Relaxed surfaces of NbW (Cmmm)

Miller indices refer to the conventional cell with roughly a = 3.2 Å, b = 4.5 Å, c = 4.6 Å. A slab's termination, or an adsorbate's site, needn't be the most stable one. Unless it was free, the lattice is the bulk crystal's, which may come from another functional.

A (001) slab (2 Nb and 2 W atoms), relaxed in r2SCAN with the first 2 atoms held:
4
Lattice="2.785 0 0 -0.9256 2.6266 0 0 0 21.6481" pbc="T T F"
W 0.93 1.313 6.211
Nb 0 0 8.429
W 0.93 1.313 10.741
Nb 0 0 12.961

A (001) slab with CO added as an adsorbate (1 C, 8 Nb, 1 O and 8 W atoms), relaxed in r2SCAN with the first 8 atoms held:
18
Lattice="5.5699 0 0 -1.8513 5.2533 0 0 0 21.6481" pbc="T T F"
W 0.93 1.313 6.211
W 3.715 1.313 6.211
W 0.004 3.94 6.211
W 2.789 3.94 6.211
Nb 0 0 8.429
Nb 2.785 0 8.429
Nb -0.926 2.627 8.429
Nb 1.859 2.627 8.429
W 0.916 1.323 10.738
W 2.784 3.943 10.718
W 3.697 1.32 10.755
W -0.008 3.955 10.755
Nb 2.747 0.027 12.957
Nb 5.524 0 12.983
Nb 1.844 2.669 12.983
Nb 4.606 2.653 13.055
C 0.327 1.74 14.335
O 1.395 0.984 14.496

A (001) slab with CO added as an adsorbate (1 C, 8 Nb, 1 O and 8 W atoms), relaxed in r2SCAN with the first 8 atoms held:
18
Lattice="5.5699 0 0 -1.8513 5.2533 0 0 0 21.6481" pbc="T T F"
W 0.93 1.313 6.211
W 3.715 1.313 6.211
W 0.004 3.94 6.211
W 2.789 3.94 6.211
Nb 0 0 8.429
Nb 2.785 0 8.429
Nb -0.926 2.627 8.429
Nb 1.859 2.627 8.429
W 0.945 1.319 10.728
W 2.783 3.942 10.719
W 3.737 1.315 10.757
W 0.009 3.946 10.759
Nb 0.05 0.009 13.007
Nb -0.84 2.612 12.993
Nb 1.885 2.657 12.962
Nb 2.848 0.025 13.052
C 1.222 0.951 14.376
O 2.345 1.412 14.812

A (001) slab with CO added as an adsorbate (1 C, 8 Nb, 1 O and 8 W atoms), relaxed in r2SCAN with the first 8 atoms held:
18
Lattice="5.5699 0 0 -1.8513 5.2533 0 0 0 21.6481" pbc="T T F"
Nb 0 0 6.21
Nb 2.785 0 6.21
Nb -0.926 2.627 6.21
Nb 1.859 2.627 6.21
W 0.93 1.313 8.429
W 3.715 1.313 8.429
W 0.004 3.94 8.429
W 2.789 3.94 8.429
Nb -0.922 2.624 10.733
Nb 1.871 2.633 10.741
Nb 3.717 5.241 10.741
Nb 2.781 0.003 10.76
W 2.83 3.911 12.94
W 3.676 1.326 12.978
W -0.021 3.972 12.978
W 0.921 1.319 13.055
C -0.106 2.043 14.639
O -0.55 2.353 15.685
